Relaxed surfaces of TiLiTa2N4 (P-3m1)

Miller indices refer to the conventional cell with roughly a = 3.0 Å, c = 10.3 Å. A slab's termination, or an adsorbate's site, needn't be the most stable one. Unless it was free, the lattice is the bulk crystal's, which may come from another functional.

A (0001) slab (4 Li, 16 N, 8 Ta and 4 Ti atoms), relaxed in r2SCAN:
32
Lattice="3.0089 0 0 0 5.2115 0 0 0 35.5935" pbc="T T F"
Li 0 5.198 7.843
N 1.504 0.825 8.83
N 0 3.52 8.906
Ta 0 1.758 9.995
Ta 1.504 4.318 10.038
N 1.504 0.89 11.417
N 0 3.447 11.467
Ti 0 0.005 12.563
Ti 1.504 2.605 12.69
N 0 1.716 13.807
N 1.504 4.359 13.799
Ta 1.504 0.865 15.235
Ta 0 3.472 15.226
N 0 1.738 16.38
N 1.504 4.339 16.379
Li 1.504 2.614 17.794
Li 0 5.203 17.8
N 1.504 0.867 19.214
N 0 3.478 19.214
Ta 0 1.741 20.359
Ta 1.504 4.345 20.368
N 1.504 0.89 21.786
N 0 3.459 21.794
Ti 0 0.001 22.904
Ti 1.504 2.6 23.03
N 1.504 4.371 24.126
N 0 1.716 24.176
Ta 1.504 0.848 25.599
Ta 0 3.499 25.555
N 1.504 4.297 26.688
N 0 1.781 26.764
Li 1.504 2.62 27.751

A (0001) slab (2 Li, 8 N, 4 Ta and 2 Ti atoms), relaxed in r2SCAN with the first 8 atoms held:
16
Lattice="3.0089 0 0 -1.5044 2.6058 0 0 0 34.1752" pbc="T T F"
Ti 0 0 12.623
N 0 1.737 13.804
Ta 1.504 0.869 15.228
N 0 1.737 16.378
Li 0 0 17.797
N 1.504 0.869 19.215
Ta 0 1.737 20.365
N 1.504 0.869 21.79
Li 0 0 7.86
N 1.504 0.869 8.777
Ta 0 1.737 10.049
N 1.504 0.869 11.421
Ti 0 0 22.932
N 0 1.737 24.145
Ta 1.504 0.869 25.658
N 0 1.737 26.664
